Relaxed structures from a DFT study of Te on As's site at the coherent twin boundary on (111) in BAs (F-43m); a rotation twin

They can include metastable forms, forms that only their symmetry keeps from distorting, and reference structures, such as a clean host or a free molecule. Many lattices were held, and may come from another functional. Learned potentials proposed many of the starting structures, and made any amorphous part.

A periodic cell with the fault and a point defect at one site (143 As, 144 B and 1 Te atoms, charge +1), relaxed in r2SCAN:
288
Lattice="10.1538 -5.8623 0 0 11.7246 0 0 0 33.2042" pbc="T T T"
As 8.459 -2.932 2.045
As 3.384 -0.026 2.018
As 6.773 -0.004 2.044
As 10.152 0 2.045
As 1.67 2.943 2.017
As 5.099 2.943 2.018
As 8.463 2.931 2.045
As 3.384 5.867 2.044
As 6.771 5.863 2.045
As 10.149 5.859 2.044
As 1.691 8.79 2.045
As 5.077 8.79 2.045
B 3.385 1.953 2.594
B 6.769 -3.909 2.743
B 10.15 -3.914 2.739
B 5.083 -0.978 2.739
B 8.464 -0.98 2.743
B 6.773 1.948 2.739
B 1.695 4.891 2.739
B 5.074 4.891 2.739
B 8.459 4.883 2.743
B 0 7.815 2.743
B 3.384 7.819 2.743
B 1.686 10.746 2.739
As 6.769 -3.909 4.817
As 10.117 -3.907 4.815
As 5.094 -1.011 4.815
As 8.464 -0.979 4.816
Te 3.385 1.953 4.817
As 6.806 1.955 4.815
As 1.672 4.916 4.815
As 5.097 4.916 4.815
As 8.458 4.883 4.816
As 0 7.816 4.817
As 3.384 7.819 4.817
As 1.675 10.714 4.815
B 6.784 -1.967 5.518
B 8.48 0.97 5.518
B -0.001 3.908 5.52
B 6.77 3.908 5.52
B 10.139 3.895 5.518
B 8.444 6.832 5.518
B 1.689 6.858 5.518
B 5.08 6.858 5.518
B 3.385 9.769 5.52
B 1.572 0.907 5.562
B 5.197 0.907 5.562
B 3.385 4.046 5.563
As 6.772 -1.958 7.59
As 10.151 -1.953 7.59
As 1.675 0.967 7.62
As 5.094 0.967 7.62
As 8.466 0.976 7.59
As 3.384 3.927 7.62
As 6.772 3.91 7.59
As 10.15 3.904 7.59
As 1.691 6.844 7.59
As 5.078 6.844 7.59
As 8.457 6.838 7.59
As 3.385 9.766 7.59
B 5.079 -2.93 8.283
B 8.462 -2.934 8.283
B 3.385 -0.007 8.282
B 6.784 -0.009 8.295
B 1.686 2.934 8.281
B 5.083 2.934 8.282
B 8.461 2.928 8.283
B 0.002 5.863 8.283
B 3.385 5.879 8.295
B 6.767 5.863 8.283
B 10.139 5.853 8.295
B 1.69 8.795 8.283
As 5.078 -2.93 10.377
As 8.462 -2.933 10.376
As 3.385 -0.002 10.378
As 6.775 -0.004 10.384
As 1.691 2.931 10.378
As 5.078 2.932 10.378
As 8.461 2.93 10.377
As 0.001 5.863 10.377
As 3.385 5.869 10.384
As 6.768 5.863 10.377
As 10.148 5.859 10.384
As 1.691 8.794 10.377
B 6.771 -1.957 11.073
B 10.153 -1.954 11.069
B 1.691 0.975 11.068
B 5.079 0.976 11.068
B 8.464 0.977 11.072
B 3.384 3.91 11.068
B 6.77 3.908 11.069
B 10.152 3.906 11.072
B 1.691 6.841 11.072
B 5.078 6.841 11.072
B 8.459 6.839 11.072
B 3.385 9.769 11.07
As 8.461 -4.885 13.14
As 3.384 -1.954 13.139
As 6.77 -1.955 13.14
As 1.692 0.977 13.138
As 5.077 0.977 13.138
As 8.462 0.977 13.14
As 0 3.909 13.138
As 3.385 3.909 13.138
As 6.769 3.908 13.138
As 1.691 6.84 13.14
As 5.078 6.84 13.14
As -0.001 9.769 13.14
B 6.769 -3.908 13.829
B 1.692 -0.977 13.826
B 5.077 -0.978 13.826
B 8.462 -0.977 13.826
B 0 1.954 13.826
B 3.384 1.954 13.825
B 6.769 1.954 13.826
B 1.692 4.886 13.826
B 5.077 4.886 13.826
B 8.461 4.885 13.826
B 0 7.816 13.829
B 3.384 7.816 13.826
As 6.769 -3.908 15.899
As 1.692 -0.977 15.898
As 5.077 -0.977 15.898
As 8.462 -0.977 15.898
As 0 1.954 15.898
As 3.385 1.954 15.898
As 6.769 1.954 15.898
As 1.692 4.885 15.898
As 5.077 4.885 15.898
As 8.461 4.885 15.898
As 0 7.817 15.899
As 3.385 7.817 15.898
B 5.077 -2.931 16.586
B 8.462 -2.931 16.586
B 0 0 16.585
B 3.384 0 16.586
B 6.769 0 16.586
B 1.692 2.931 16.586
B 5.077 2.931 16.586
B 8.461 2.931 16.586
B 0 5.862 16.586
B 3.384 5.862 16.585
B 6.769 5.862 16.586
B 1.692 8.794 16.586
As 5.077 -2.931 18.658
As 8.462 -2.931 18.658
As 0 0 18.657
As 3.385 0 18.657
As 6.769 0 18.657
As 1.692 2.931 18.658
As 5.077 2.931 18.658
As 8.461 2.931 18.658
As 0 5.862 18.657
As 3.385 5.862 18.657
As 6.769 5.862 18.657
As 1.692 8.793 18.658
B 8.461 -4.886 19.346
B 3.384 -1.954 19.346
B 6.769 -1.954 19.346
B 1.692 0.977 19.346
B 5.077 0.977 19.346
B 8.461 0.976 19.346
B 0 3.908 19.346
B 3.384 3.908 19.346
B 6.769 3.908 19.346
B 1.692 6.839 19.346
B 5.077 6.839 19.346
B 0 9.77 19.346
As 8.462 -4.885 21.417
As 3.385 -1.954 21.417
As 6.769 -1.955 21.417
As 1.692 0.977 21.417
As 5.077 0.977 21.418
As 8.462 0.977 21.417
As 0 3.908 21.417
As 3.385 3.908 21.418
As 6.769 3.908 21.418
As 1.692 6.839 21.417
As 5.077 6.839 21.417
As 0 9.77 21.417
B 6.769 -3.909 22.106
B 1.692 -0.977 22.106
B 5.077 -0.978 22.106
B 8.461 -0.978 22.106
B 0 1.954 22.106
B 3.384 1.954 22.106
B 6.769 1.954 22.106
B 1.692 4.885 22.106
B 5.077 4.885 22.106
B 8.461 4.885 22.106
B 0 7.816 22.106
B 3.384 7.816 22.106
As 6.769 -3.909 24.176
As 1.692 -0.978 24.176
As 5.077 -0.978 24.176
As 8.461 -0.977 24.176
As 0 1.954 24.176
As 3.385 1.954 24.176
As 6.769 1.954 24.176
As 1.692 4.885 24.176
As 5.077 4.885 24.176
As 8.462 4.885 24.176
As 0 7.816 24.176
As 3.385 7.816 24.176
B 5.077 -2.932 24.866
B 8.461 -2.932 24.866
B 0 -0.001 24.866
B 3.384 -0.001 24.866
B 6.769 -0.001 24.866
B 1.692 2.931 24.866
B 5.077 2.931 24.866
B 8.461 2.931 24.866
B 0 5.862 24.866
B 3.384 5.862 24.866
B 6.769 5.862 24.866
B 1.692 8.793 24.866
As 8.461 -2.932 26.959
As 0 0 26.958
As 3.384 -0.001 26.959
As 6.769 0 26.958
As 1.692 2.931 26.959
As 5.077 2.931 26.959
As 8.462 2.931 26.959
As -0.001 5.862 26.959
As 3.384 5.861 26.958
As 6.769 5.862 26.959
As 1.692 8.792 26.959
As 5.077 8.792 26.959
B 6.769 -3.909 27.654
B 1.692 -0.978 27.653
B 5.077 -0.978 27.653
B 8.461 -0.977 27.653
B -0.001 1.954 27.653
B 3.384 1.954 27.654
B 6.769 1.954 27.653
B 1.692 4.885 27.653
B 5.077 4.885 27.653
B 8.462 4.885 27.653
B 0 7.816 27.654
B 3.384 7.815 27.653
As 6.769 -3.909 29.722
As 10.152 -3.909 29.721
As 5.077 -0.979 29.72
As 8.46 -0.977 29.72
As 3.384 1.953 29.721
As 6.77 1.954 29.721
As 1.691 4.885 29.721
As 5.077 4.885 29.721
As 8.462 4.885 29.72
As 0 7.816 29.722
As 3.384 7.814 29.72
As 1.692 10.746 29.72
B 8.461 -4.886 30.412
B 6.769 -1.955 30.412
B 10.151 -1.953 30.407
B 1.691 0.976 30.409
B 5.078 0.976 30.409
B 8.461 0.977 30.412
B 3.384 3.908 30.409
B 6.771 3.909 30.407
B 1.692 6.839 30.412
B 5.077 6.839 30.412
B 0 9.77 30.412
B 3.384 9.767 30.407
As 8.461 -4.886 32.484
As 6.769 -1.956 32.484
As 10.148 -1.952 32.476
As 1.689 0.974 32.479
As 5.079 0.974 32.479
As 8.461 0.976 32.484
As 3.384 3.911 32.479
As 6.775 3.911 32.476
As 1.691 6.838 32.484
As 5.077 6.839 32.484
As 0 9.769 32.484
As 3.384 9.762 32.476
B 5.077 -2.932 33.176
B 8.461 -2.932 33.176
B 3.384 -0.009 33.157
B 6.77 -0.002 33.176
B 1.685 2.934 33.156
B 5.084 2.934 33.157
B 8.462 2.93 33.176
B 0 5.862 33.176
B 3.385 5.863 33.176
B 6.769 5.862 33.176
B 10.152 5.861 33.175
B 1.691 8.792 33.176

A periodic cell with the fault and a point defect at one site (143 As, 144 B and 1 Te atoms, charge +1), relaxed in r2SCAN:
288
Lattice="10.1538 -5.8623 0 0 11.7246 0 0 0 33.2042" pbc="T T T"
As 5.077 -2.931 2.049
As 8.462 -2.931 2.049
As 0 0 2.049
As 3.385 0 2.049
As 6.769 0 2.049
As 1.693 2.931 2.049
As 5.077 2.931 2.049
As 8.461 2.931 2.049
As 0 5.862 2.049
As 3.385 5.862 2.049
As 6.769 5.862 2.049
As 1.693 8.793 2.049
B 6.77 -3.908 2.737
B 1.693 -0.977 2.739
B 5.077 -0.977 2.739
B 8.462 -0.977 2.738
B 0.001 1.954 2.739
B 3.385 1.954 2.739
B 6.77 1.954 2.739
B 1.693 4.885 2.739
B 5.077 4.885 2.739
B 8.462 4.885 2.738
B 0 7.816 2.737
B 3.385 7.816 2.738
As 6.769 -3.908 4.808
As 1.692 -0.977 4.81
As 5.077 -0.978 4.81
As 8.461 -0.977 4.81
As 0 1.954 4.81
As 3.385 1.954 4.81
As 6.769 1.954 4.81
As 1.693 4.885 4.81
As 5.077 4.885 4.81
As 8.462 4.885 4.809
As 0 7.816 4.808
As 3.385 7.816 4.809
B 8.461 -4.885 5.498
B 3.385 -1.955 5.499
B 6.77 -1.955 5.498
B 1.693 0.977 5.499
B 5.077 0.977 5.499
B 8.463 0.977 5.498
B 0 3.908 5.499
B 3.385 3.908 5.499
B 6.77 3.908 5.499
B 1.692 6.84 5.498
B 5.078 6.84 5.498
B 0 9.77 5.498
As 8.46 -4.885 7.568
As 6.77 -1.956 7.568
As 1.692 0.976 7.569
As 5.078 0.976 7.568
As 8.463 0.977 7.568
As -0.001 3.908 7.568
As 3.385 3.908 7.569
As 6.77 3.908 7.568
As 1.692 6.84 7.568
As 5.078 6.84 7.568
As 0 9.769 7.568
As 3.385 9.769 7.568
B 5.078 -2.931 8.261
B 8.462 -2.932 8.261
B 3.385 -0.001 8.258
B 6.772 -0.002 8.256
B 1.692 2.932 8.258
B 5.078 2.931 8.258
B 8.462 2.931 8.261
B 0.001 5.862 8.261
B 3.385 5.865 8.256
B 6.769 5.862 8.261
B 10.152 5.861 8.257
B 1.692 8.794 8.261
As 3.385 -0.004 10.35
As 6.777 -0.004 10.347
As 3.385 5.869 10.347
As 10.148 5.858 10.347
As 5.078 -2.932 10.355
As 8.462 -2.932 10.355
As 1.69 2.933 10.35
As 5.08 2.933 10.35
As 8.462 2.93 10.355
As 0.001 5.862 10.355
As 6.769 5.863 10.355
As 1.692 8.793 10.355
B 1.686 0.972 11.033
B 5.085 0.972 11.032
B 3.385 3.916 11.033
B 8.461 -4.886 11.052
B 6.77 -1.955 11.052
B 10.153 -1.954 11.052
B 8.463 0.977 11.052
B 6.771 3.909 11.052
B 1.692 6.839 11.052
B 5.077 6.839 11.052
B 0 9.77 11.052
B 3.385 9.768 11.052
As 6.772 -1.957 13.122
As 10.15 -1.952 13.121
As 1.67 0.963 13.094
As 5.1 0.963 13.094
As 8.465 0.976 13.122
As 3.385 3.934 13.094
As 6.774 3.91 13.121
As 10.152 3.906 13.122
As 1.692 6.842 13.122
As 5.078 6.842 13.122
As 8.459 6.838 13.122
As 3.385 9.766 13.12
B 3.386 1.953 13.67
B 6.769 -3.909 13.819
B 10.15 -3.904 13.815
B 5.075 -0.984 13.815
B 8.459 -0.976 13.819
B 6.774 1.959 13.815
B 1.686 4.886 13.814
B 5.084 4.886 13.815
B 8.464 4.886 13.819
B 0 7.816 13.819
B 3.385 7.813 13.819
B 1.695 10.741 13.814
As 6.77 -3.909 15.893
As 10.117 -3.911 15.891
As 5.099 -1.009 15.891
As 8.46 -0.976 15.892
Te 3.386 1.954 15.892
As 6.808 1.951 15.891
As 1.676 4.918 15.891
As 5.094 4.918 15.891
As 8.465 4.886 15.892
As 0.001 7.816 15.893
As 3.385 7.813 15.892
As 1.672 10.716 15.891
B 8.444 -2.925 16.593
B 3.385 -0.139 16.638
B 6.771 -0.001 16.595
B 10.139 0.011 16.593
B 8.48 2.938 16.593
B 1.573 2.999 16.637
B 5.198 2.999 16.637
B 3.385 5.863 16.595
B 6.784 5.874 16.593
B 1.69 8.774 16.593
B 5.08 8.774 16.594
B -0.001 11.723 16.595
As 8.457 -2.931 18.667
As 3.385 -0.02 18.698
As 6.773 -0.002 18.666
As 10.151 0.003 18.667
As 1.676 2.941 18.697
As 5.094 2.941 18.698
As 8.467 2.932 18.667
As 3.385 5.866 18.666
As 6.773 5.866 18.667
As 10.151 5.86 18.666
As 1.691 8.789 18.667
As 5.079 8.789 18.667
B 8.462 -4.884 19.358
B 6.767 -1.955 19.358
B 10.138 -1.946 19.37
B 1.686 0.973 19.357
B 5.084 0.973 19.357
B 8.461 0.979 19.358
B 3.385 3.915 19.357
B 6.785 3.917 19.37
B 1.69 6.838 19.358
B 5.079 6.837 19.358
B 0.002 9.769 19.358
B 3.385 9.752 19.37
As 8.462 -4.885 21.43
As 6.769 -1.954 21.43
As 10.149 -1.951 21.438
As 1.692 0.976 21.433
As 5.078 0.976 21.433
As 8.461 0.978 21.431
As 3.385 3.909 21.433
As 6.775 3.911 21.438
As 1.692 6.838 21.43
As 5.078 6.838 21.431
As 0.001 9.77 21.43
As 3.385 9.764 21.438
B 6.769 -3.909 22.118
B 10.152 -3.908 22.12
B 5.077 -0.979 22.119
B 8.458 -0.975 22.122
B 3.385 1.954 22.118
B 6.771 1.955 22.12
B 1.691 4.886 22.12
B 5.078 4.886 22.12
B 8.465 4.887 22.122
B 0 7.816 22.118
B 3.384 7.811 22.122
B 1.692 10.746 22.12
As 6.769 -3.908 24.189
As 1.692 -0.977 24.19
As 5.077 -0.977 24.19
As 8.46 -0.976 24.191
As 0 1.954 24.19
As 3.385 1.954 24.189
As 6.769 1.954 24.19
As 1.692 4.885 24.19
As 5.077 4.885 24.19
As 8.463 4.886 24.191
As 0 7.816 24.189
As 3.385 7.814 24.191
B 5.077 -2.932 24.879
B 8.461 -2.931 24.879
B 0 0 24.88
B 3.384 -0.001 24.878
B 6.768 0 24.88
B 1.692 2.931 24.879
B 5.077 2.931 24.878
B 8.462 2.931 24.879
B -0.001 5.862 24.879
B 3.384 5.861 24.88
B 6.769 5.862 24.879
B 1.692 8.793 24.879
As 5.076 -2.932 26.972
As 8.461 -2.932 26.972
As 0 0 26.973
As 3.384 0 26.971
As 6.768 0 26.973
As 1.692 2.931 26.972
As 5.076 2.931 26.971
As 8.461 2.931 26.972
As -0.001 5.862 26.972
As 3.384 5.862 26.973
As 6.769 5.862 26.972
As 1.692 8.793 26.972
B 6.769 -3.908 27.665
B 1.692 -0.977 27.665
B 5.076 -0.977 27.665
B 8.461 -0.977 27.665
B 0 1.954 27.665
B 3.384 1.954 27.665
B 6.769 1.954 27.665
B 1.692 4.885 27.665
B 5.077 4.885 27.665
B 8.461 4.885 27.665
B 0 7.816 27.665
B 3.384 7.816 27.665
As 6.769 -3.908 29.734
As 1.692 -0.977 29.733
As 5.076 -0.977 29.733
As 8.461 -0.977 29.733
As 0 1.954 29.734
As 3.384 1.954 29.733
As 6.769 1.954 29.733
As 1.692 4.885 29.733
As 5.077 4.885 29.733
As 8.461 4.885 29.733
As 0 7.816 29.734
As 3.384 7.816 29.733
B 8.462 -4.885 30.422
B 3.385 -1.954 30.422
B 6.769 -1.954 30.422
B 1.692 0.977 30.422
B 5.077 0.977 30.422
B 8.461 0.977 30.421
B 0 3.908 30.422
B 3.385 3.908 30.421
B 6.769 3.908 30.422
B 1.692 6.839 30.422
B 5.077 6.839 30.421
B 0 9.771 30.422
As 8.462 -4.885 32.493
As 3.385 -1.954 32.493
As 6.769 -1.954 32.493
As 1.693 0.977 32.493
As 5.077 0.977 32.493
As 8.462 0.977 32.493
As 0 3.908 32.493
As 3.385 3.908 32.493
As 6.769 3.908 32.493
As 1.693 6.839 32.493
As 5.077 6.839 32.493
As 0 9.77 32.493
B 5.077 -2.931 33.182
B 8.462 -2.931 33.182
B 0 0 33.182
B 3.385 0 33.182
B 6.769 0 33.182
B 1.693 2.931 33.182
B 5.077 2.931 33.182
B 8.462 2.931 33.182
B 0 5.862 33.182
B 3.385 5.862 33.182
B 6.77 5.862 33.182
B 1.693 8.793 33.182

A periodic cell with the fault and a point defect at one site (143 As, 144 B and 1 Te atoms, charge +1), relaxed in r2SCAN:
288
Lattice="10.1538 -5.8623 0 0 11.7246 0 0 0 33.2042" pbc="T T T"
As 5.08 -2.932 2.053
As 8.441 -2.9 2.053
Te 0 0 2.054
As 3.422 0.003 2.052
As 6.77 0 2.054
As 5.075 2.93 2.053
As 8.445 2.897 2.052
As 1.714 2.963 2.052
As 0.001 5.865 2.053
As 3.385 5.863 2.054
As 6.732 5.865 2.052
As 1.709 8.76 2.052
B 6.768 -3.908 2.756
B 1.812 -1.046 2.8
B 5.095 -0.983 2.754
B 8.459 -0.957 2.754
B 6.754 1.942 2.755
B 3.386 1.955 2.756
B 0.001 2.093 2.799
B 8.342 4.816 2.8
B 1.696 4.905 2.755
B 5.059 4.879 2.754
B 0.001 7.815 2.756
B 3.401 7.805 2.755
As 6.766 -3.906 4.828
As 5.082 -0.978 4.828
As 8.46 -0.972 4.828
As 3.388 1.956 4.827
As 6.767 1.951 4.828
As 1.694 4.89 4.828
As 5.073 4.885 4.828
As 0.001 7.813 4.827
As 3.388 7.813 4.828
As 1.71 -0.987 4.859
As 0 1.974 4.859
As 8.445 4.876 4.859
B 8.456 -4.881 5.519
B 3.401 -1.963 5.531
B 6.772 -1.953 5.519
B 1.699 0.981 5.519
B 5.077 0.975 5.519
B 8.46 0.979 5.519
B 0 3.926 5.531
B 3.383 3.909 5.519
B 6.754 3.9 5.531
B 1.695 6.841 5.519
B 5.077 6.837 5.519
B 0.001 9.764 5.519
As 8.461 -4.885 7.592
As 3.391 -1.957 7.598
As 6.77 -1.954 7.59
As 1.694 0.978 7.593
As 5.077 0.976 7.59
As 8.461 0.978 7.59
As 0 3.915 7.597
As 3.384 3.908 7.59
As 6.764 3.905 7.598
As 1.693 6.84 7.59
As 5.078 6.839 7.59
As 0 9.769 7.593
B 5.082 -2.933 8.284
B 8.462 -2.929 8.28
B 0 0 8.278
B 3.387 -0.001 8.28
B 6.77 0 8.28
B 1.693 2.934 8.28
B 5.073 2.929 8.283
B 8.46 2.93 8.281
B 0.001 5.867 8.283
B 3.385 5.862 8.279
B 6.768 5.861 8.28
B 1.695 8.793 8.281
As 5.079 -2.932 10.375
As 8.462 -2.931 10.374
As 0 0 10.373
As 3.385 0 10.374
As 6.77 0 10.373
As 1.693 2.932 10.374
As 5.076 2.931 10.375
As 8.462 2.931 10.374
As 0 5.864 10.375
As 3.385 5.863 10.373
As 6.769 5.863 10.374
As 1.693 8.794 10.374
B 8.462 -4.885 11.066
B 3.385 -1.954 11.066
B 6.77 -1.953 11.067
B 1.692 0.977 11.066
B 5.077 0.977 11.067
B 8.461 0.977 11.067
B 0 3.909 11.066
B 3.384 3.909 11.067
B 6.769 3.908 11.066
B 1.693 6.84 11.067
B 5.077 6.839 11.067
B 0 9.771 11.066
As 8.462 -4.885 13.135
As 3.385 -1.954 13.135
As 6.77 -1.953 13.135
As 1.692 0.977 13.135
As 5.077 0.977 13.136
As 8.461 0.978 13.136
As 0 3.909 13.135
As 3.385 3.909 13.136
As 6.77 3.909 13.135
As 1.693 6.84 13.136
As 5.077 6.839 13.136
As 0 9.771 13.134
B 6.77 -3.908 13.822
B 1.692 -0.977 13.823
B 5.077 -0.977 13.823
B 8.462 -0.977 13.823
B 0 1.955 13.822
B 3.384 1.954 13.823
B 6.769 1.955 13.823
B 1.692 4.886 13.823
B 5.077 4.885 13.823
B 8.462 4.886 13.822
B 0 7.817 13.823
B 3.385 7.817 13.823
As 6.77 -3.908 15.894
As 1.693 -0.977 15.894
As 5.077 -0.977 15.895
As 8.462 -0.977 15.895
As 0 1.954 15.894
As 3.385 1.954 15.894
As 6.77 1.954 15.895
As 1.693 4.886 15.895
As 5.077 4.885 15.895
As 8.462 4.886 15.894
As 0 7.817 15.894
As 3.385 7.817 15.895
B 5.077 -2.931 16.583
B 8.462 -2.931 16.583
B 0 0 16.583
B 3.385 0 16.583
B 6.769 0 16.583
B 1.692 2.931 16.583
B 5.077 2.931 16.583
B 8.462 2.932 16.583
B 0 5.863 16.583
B 3.385 5.862 16.583
B 6.77 5.862 16.583
B 1.693 8.794 16.583
As 5.077 -2.931 18.654
As 8.462 -2.931 18.654
As 0 0 18.654
As 3.385 0 18.654
As 6.77 0 18.654
As 1.693 2.931 18.654
As 5.077 2.931 18.654
As 8.462 2.932 18.654
As 0 5.863 18.654
As 3.385 5.862 18.654
As 6.77 5.862 18.654
As 1.693 8.794 18.654
B 8.462 -4.885 19.343
B 3.385 -1.954 19.343
B 6.77 -1.954 19.343
B 1.693 0.977 19.343
B 5.077 0.977 19.343
B 8.462 0.977 19.343
B 0 3.908 19.343
B 3.385 3.908 19.343
B 6.769 3.908 19.343
B 1.693 6.839 19.343
B 5.077 6.839 19.343
B 0 9.771 19.343
As 8.462 -4.885 21.415
As 3.385 -1.954 21.415
As 6.77 -1.954 21.414
As 1.693 0.977 21.415
As 5.077 0.977 21.414
As 8.462 0.977 21.414
As 0 3.908 21.415
As 3.385 3.908 21.414
As 6.77 3.908 21.415
As 1.693 6.84 21.414
As 5.077 6.84 21.414
As 0 9.771 21.415
B 6.769 -3.908 22.104
B 1.693 -0.977 22.104
B 5.077 -0.977 22.103
B 8.462 -0.977 22.103
B 0 1.954 22.104
B 3.385 1.954 22.104
B 6.77 1.954 22.103
B 1.693 4.885 22.103
B 5.077 4.886 22.103
B 8.462 4.885 22.104
B 0 7.816 22.104
B 3.385 7.816 22.103
As 6.769 -3.908 24.173
As 1.693 -0.977 24.173
As 5.077 -0.976 24.173
As 8.462 -0.977 24.173
As 0 1.954 24.173
As 3.385 1.955 24.174
As 6.77 1.954 24.173
As 1.693 4.886 24.173
As 5.077 4.886 24.173
As 8.462 4.886 24.173
As 0 7.816 24.173
As 3.385 7.816 24.173
B 5.076 -2.93 24.863
B 8.462 -2.931 24.863
B 0 0 24.865
B 3.385 0 24.864
B 6.769 0 24.865
B 1.693 2.932 24.864
B 5.078 2.932 24.863
B 8.462 2.931 24.864
B 0 5.862 24.863
B 3.385 5.862 24.865
B 6.769 5.862 24.864
B 1.693 8.793 24.864
As 5.075 -2.93 26.955
As 8.461 -2.93 26.956
As 0 0 26.957
As 3.386 0.001 26.956
As 6.77 0 26.958
As 1.693 2.932 26.956
As 5.079 2.932 26.955
As 8.462 2.93 26.956
As 0 5.86 26.955
As 3.385 5.863 26.958
As 6.768 5.863 26.956
As 1.693 8.793 26.956
B 6.767 -3.906 27.648
B 3.388 1.956 27.648
B 0.001 7.814 27.649
B 1.694 -0.977 27.65
B 5.078 -0.977 27.654
B 8.462 -0.977 27.653
B 0 1.955 27.65
B 6.77 1.954 27.653
B 1.693 4.885 27.653
B 5.077 4.886 27.653
B 8.461 4.885 27.65
B 3.385 7.817 27.654
As 6.763 -3.904 29.714
As 1.695 -0.978 29.717
As 5.077 -0.976 29.722
As 8.461 -0.977 29.722
As 0 1.958 29.717
As 3.391 1.958 29.714
As 6.77 1.954 29.722
As 1.693 4.885 29.722
As 5.077 4.886 29.722
As 8.459 4.884 29.717
As 0 7.809 29.714
As 3.384 7.816 29.722
B 8.455 -4.881 30.394
B 3.386 -1.954 30.413
B 6.769 -1.953 30.414
B 1.7 0.982 30.394
B 5.078 0.977 30.413
B 8.462 0.977 30.414
B 0 3.91 30.413
B 3.385 3.909 30.413
B 6.768 3.908 30.413
B 1.693 6.839 30.414
B 5.077 6.84 30.414
B 0 9.763 30.393
As 8.439 -4.872 32.459
As 3.389 -1.956 32.486
As 6.767 -1.952 32.487
As 1.715 0.99 32.459
As 5.08 0.978 32.486
As 8.462 0.974 32.486
As 0 3.913 32.486
As 3.387 3.91 32.486
As 6.766 3.906 32.486
As 1.693 6.837 32.486
As 5.074 6.84 32.486
As 0 9.744 32.459
B 0 0 33.035
B 5.08 -2.932 33.184
B 8.464 -2.925 33.18
B 3.389 -0.005 33.18
B 6.77 0 33.184
B 1.69 2.938 33.18
B 5.075 2.93 33.184
B 8.455 2.93 33.18
B 0.001 5.865 33.184
B 3.385 5.862 33.184
B 6.765 5.857 33.18
B 1.699 8.793 33.18
